Relaxed surfaces of MoN (P-6m2)

Miller indices refer to the conventional cell with roughly a = 2.9 Å, c = 2.9 Å. A slab's termination, or an adsorbate's site, needn't be the most stable one. Unless it was free, the lattice is the bulk crystal's, which may come from another functional.

A (10-10) slab (3 Mo and 3 N atoms), relaxed in RPBE with the first 3 atoms held:
6
Lattice="2.8617 0 0 0 2.8851 0 0 0 20.41" pbc="T T F"
Mo 0 0 6.196
N 1.431 1.443 6.75
Mo 0 1.443 8.539
N 1.431 0 9.352
Mo 0 0 11.058
N 1.431 1.443 11.763

A (10-10) slab with H added as an adsorbate (1 H, 12 Mo and 12 N atoms), relaxed in RPBE with the first 12 atoms held:
25
Lattice="0 5.7702 0 -5.7234 -2.8851 0 0 0 20.41" pbc="T T F"
N -4.293 -1.443 6.137
N -4.293 1.443 6.137
N -1.431 1.443 6.137
N -1.431 4.328 6.137
Mo -2.862 0 6.844
Mo 0 0 6.844
Mo -2.862 2.885 6.844
Mo 0 2.885 6.844
N -4.293 0 8.539
N -1.431 0 8.539
N -4.293 2.885 8.539
N -1.431 2.885 8.539
Mo -5.719 -1.438 9.33
Mo -2.866 -1.438 9.33
Mo -5.708 1.438 9.337
Mo -2.878 1.438 9.337
N -4.293 -1.439 10.912
N -4.293 1.426 10.962
Mo -2.823 -0.111 11.745
Mo -0.038 2.774 11.745
Mo -0.038 0.127 11.789
Mo -2.824 3.012 11.789
N -1.492 1.434 12.383
N -1.37 4.319 12.383
H -4.293 2.937 13.003

A (10-10) slab (12 Mo and 12 N atoms), relaxed in RPBE with the first 12 atoms held:
24
Lattice="0 5.7702 0 -5.7234 -2.8851 0 0 0 20.41" pbc="T T F"
N -4.293 -1.443 6.137
N -4.293 1.443 6.137
N -1.431 1.443 6.137
N -1.431 4.328 6.137
Mo -2.862 0 6.844
Mo 0 0 6.844
Mo -2.862 2.885 6.844
Mo 0 2.885 6.844
N -4.293 0 8.539
N -1.431 0 8.539
N -4.293 2.885 8.539
N -1.431 2.885 8.539
Mo -5.719 -1.443 9.33
Mo -2.866 -1.443 9.33
Mo -5.703 1.443 9.331
Mo -2.882 1.443 9.331
N -4.293 -1.443 10.915
N -4.293 1.442 10.977
Mo -2.829 -0.122 11.764
Mo -0.033 0.122 11.764
Mo -0.033 2.763 11.764
Mo -2.829 3.007 11.764
N -1.49 1.442 12.388
N -1.372 4.328 12.388

A (10-10) slab (4 Mo and 4 N atoms), relaxed in RPBE with the first 4 atoms held:
8
Lattice="2.8617 0 0 0 2.8851 0 0 0 22.9086" pbc="T T F"
Mo 0 0 6.191
N 1.431 1.443 6.792
Mo 0 1.443 8.539
N 1.431 0 9.371
Mo 0 0 11.08
N 1.431 1.443 11.864
Mo 0 1.443 13.536
N 1.431 0 14.253

A (10-10) slab with H added as an adsorbate (1 H, 20 Mo and 20 N atoms), relaxed in RPBE with the first 20 atoms held:
41
Lattice="-5.7234 2.8851 0 -2.8617 -5.7702 0 0 0 22.9086" pbc="T T F"
N -7.154 -2.885 6.167
N -4.293 -2.885 6.167
N -1.431 -2.885 6.167
N -4.293 0 6.167
N -1.431 0 6.167
Mo -2.862 -4.328 6.885
Mo -5.723 -1.443 6.885
Mo -2.862 -1.443 6.885
Mo -5.723 1.443 6.885
Mo -2.862 1.443 6.885
N -4.293 -4.328 8.539
N -7.154 -1.443 8.539
N -4.293 -1.443 8.539
N -1.431 -1.443 8.539
N -4.293 1.443 8.539
Mo -5.723 -2.885 9.371
Mo -2.862 -2.885 9.371
Mo -5.723 0 9.371
Mo -2.862 0 9.371
Mo 0 0 9.371
N -1.43 -2.881 11.048
N -4.29 0 11.041
N -1.427 -0.004 11.048
N -7.147 -2.881 11.05
N -4.296 -2.89 11.05
Mo -2.859 -4.328 11.915
Mo -5.723 -1.439 11.919
Mo -2.857 -1.448 11.919
Mo -5.721 1.447 11.919
Mo -2.855 1.438 11.92
N -4.299 -1.453 13.598
N -4.279 1.451 13.597
N -4.314 -4.348 13.669
N -7.128 -1.423 13.661
N -1.427 -1.443 13.679
Mo -8.573 -2.88 14.233
Mo -5.721 -2.886 14.248
Mo -2.867 -2.892 14.233
Mo -5.719 0.009 14.294
Mo -2.86 -0.011 14.294
H -4.289 0.001 15.561

A (10-10) slab with H added as an adsorbate (1 H, 20 Mo and 20 N atoms), relaxed in RPBE with the first 20 atoms held:
41
Lattice="-5.7234 2.8851 0 -2.8617 -5.7702 0 0 0 22.9086" pbc="T T F"
Mo -5.723 -2.885 6.191
Mo -2.862 -2.885 6.191
Mo -5.723 0 6.191
Mo -2.862 0 6.191
Mo 0 0 6.191
N -4.293 -4.328 6.792
N -7.154 -1.443 6.792
N -4.293 -1.443 6.792
N -1.431 -1.443 6.792
N -4.293 1.443 6.792
Mo -2.862 -4.328 8.539
Mo -5.723 -1.443 8.539
Mo -2.862 -1.443 8.539
Mo -5.723 1.443 8.539
Mo -2.862 1.443 8.539
N -7.154 -2.885 9.371
N -4.293 -2.885 9.371
N -1.431 -2.885 9.371
N -4.293 0 9.371
N -1.431 0 9.371
Mo -5.728 -2.876 11.074
Mo -2.862 -2.884 11.087
Mo -5.723 0 11.087
Mo -2.856 -0.008 11.074
Mo 0 0.001 11.087
N -4.309 -4.328 11.85
N -4.293 -1.442 11.845
N -1.425 -1.455 11.884
N -7.16 -1.429 11.884
N -4.276 1.444 11.85
Mo -2.9 -4.361 13.526
Mo -5.723 -4.327 13.529
Mo -5.698 -1.492 13.526
Mo -2.886 -1.391 13.526
Mo -5.684 1.477 13.526
N -7.168 -2.861 14.271
N -4.329 -2.891 14.264
N -1.43 -2.884 14.34
N -4.254 0.009 14.264
N -1.415 -0.021 14.27
H -7.154 0 15.365
